Relaxed structures from a DFT study of the gas-phase ligand exchange Ti(N(CH3)2)3Cp + BH3 → TiH(N(CH3)2)2Cp + BH2N(CH3)2

They can include metastable forms and fragments. Learned potentials proposed many of the starting structures.

The products' complex (1 B, 11 C, 26 H, 3 N and 1 Ti atoms, singlet), relaxed in ωB97X-D3(BJ):
42
pbc="F F F"
Ti 0.043 -0.417 0.465
C -0.378 2.329 -1.032
H 0.7 2.365 -0.854
H -0.869 2.919 -0.243
H -0.585 2.807 -2.007
N -0.874 0.945 -1.034
C -2.33 1.005 -1.192
H -2.758 -0.002 -1.245
H -2.796 1.549 -0.352
H -2.598 1.531 -2.126
C 1.857 1.221 2.317
H 2.67 0.647 1.858
H 1.788 0.929 3.385
H 2.125 2.296 2.29
N 0.614 0.983 1.618
C -0.467 1.778 2.173
H -0.265 2.862 2.075
H -0.62 1.565 3.251
H -1.419 1.578 1.657
C 1.293 -1.961 -2.039
H 2.018 -2.512 -1.417
H 0.373 -2.548 -2.137
H 1.72 -1.836 -3.051
N 0.999 -0.655 -1.451
C 2.246 0.126 -1.432
H 3.048 -0.455 -0.954
H 2.545 0.396 -2.46
H 2.122 1.05 -0.854
C -0.502 -2.775 0.514
H 0.049 -3.494 -0.089
C -1.659 -2.075 0.126
H -2.156 -2.152 -0.84
C -2.018 -1.203 1.191
H -2.868 -0.521 1.202
C -1.089 -1.395 2.246
H -1.083 -0.87 3.2
C -0.136 -2.35 1.82
H 0.714 -2.711 2.394
B -0.202 0.07 -2.175
H -0.997 -0.779 -2.531
H 1.56 -1.002 0.84
H 0.18 0.763 -3.108

An intermediate (1 B, 11 C, 26 H, 3 N and 1 Ti atoms, singlet), relaxed in ωB97X-D3(BJ):
42
pbc="F F F"
Ti -0.354 -0.149 0.194
C -1.704 2.4 0.226
H -1.47 3.355 -0.282
H -2.787 2.413 0.461
H -1.145 2.376 1.171
N -1.358 1.264 -0.616
C -2.111 1.321 -1.857
H -3.2 1.212 -1.68
H -1.959 2.3 -2.352
H -1.794 0.535 -2.551
C 1.803 -2.33 -0.555
H 1.216 -3.106 -0.055
H 2.357 -2.805 -1.384
H 2.535 -1.915 0.158
N 0.934 -1.272 -1.069
C 1.743 -0.321 -1.844
H 2.134 -0.813 -2.751
H 1.125 0.529 -2.161
H 2.58 0.056 -1.239
C 1.443 2.233 0.069
H 1.384 3.115 0.738
H 0.779 2.403 -0.785
H 2.484 2.189 -0.307
N 1.08 1.019 0.785
C 2.036 0.826 1.859
H 3.071 0.762 1.467
H 2.019 1.675 2.573
H 1.85 -0.093 2.425
C -0.772 -0.414 2.492
H -0.375 0.334 3.176
C -2.03 -0.354 1.84
H -2.757 0.451 1.925
C -2.154 -1.501 1.026
H -2.983 -1.728 0.357
C -0.981 -2.278 1.182
H -0.777 -3.211 0.662
C -0.129 -1.613 2.089
H 0.855 -1.958 2.404
B -0.351 -1.696 -1.834
H -1.263 -0.992 -1.307
H -0.33 -1.366 -3.002
H -0.648 -2.854 -1.646

An intermediate (1 B, 11 C, 26 H, 3 N and 1 Ti atoms, singlet), relaxed in ωB97X-D3(BJ):
42
pbc="F F F"
Ti 0.179 -0.295 0.203
C 0.039 -0.581 3.324
H -0.789 -1.229 3.673
H 0.956 -1.18 3.317
H 0.168 0.219 4.079
N -0.251 -0.017 2.027
C -1.447 0.81 2.093
H -2.322 0.232 2.444
H -1.294 1.672 2.77
H -1.703 1.22 1.106
C -1.873 1.074 -1.725
H -1.246 1.722 -2.353
H -2.842 0.921 -2.231
H -2.057 1.594 -0.78
N -1.222 -0.225 -1.491
C -0.949 -0.828 -2.801
H -0.561 -1.846 -2.689
H -0.226 -0.226 -3.377
H -1.883 -0.893 -3.387
C 1.293 2.396 0.84
H 0.922 2.132 1.837
H 2.403 2.335 0.862
H 1.036 3.455 0.637
N 0.725 1.525 -0.171
C 1.215 1.913 -1.478
H 2.325 1.948 -1.508
H 0.858 2.922 -1.763
H 0.891 1.209 -2.255
C 0.894 -2.459 -0.468
H 0.166 -3.147 -0.896
C 1.662 -1.496 -1.174
H 1.652 -1.325 -2.248
C 2.436 -0.777 -0.235
H 3.117 0.044 -0.456
C 2.136 -1.28 1.05
H 2.552 -0.901 1.982
C 1.188 -2.328 0.906
H 0.726 -2.899 1.71
B -2.087 -1.164 -0.574
H -1.419 -1.373 0.472
H -2.265 -2.254 -1.073
H -3.104 -0.618 -0.202
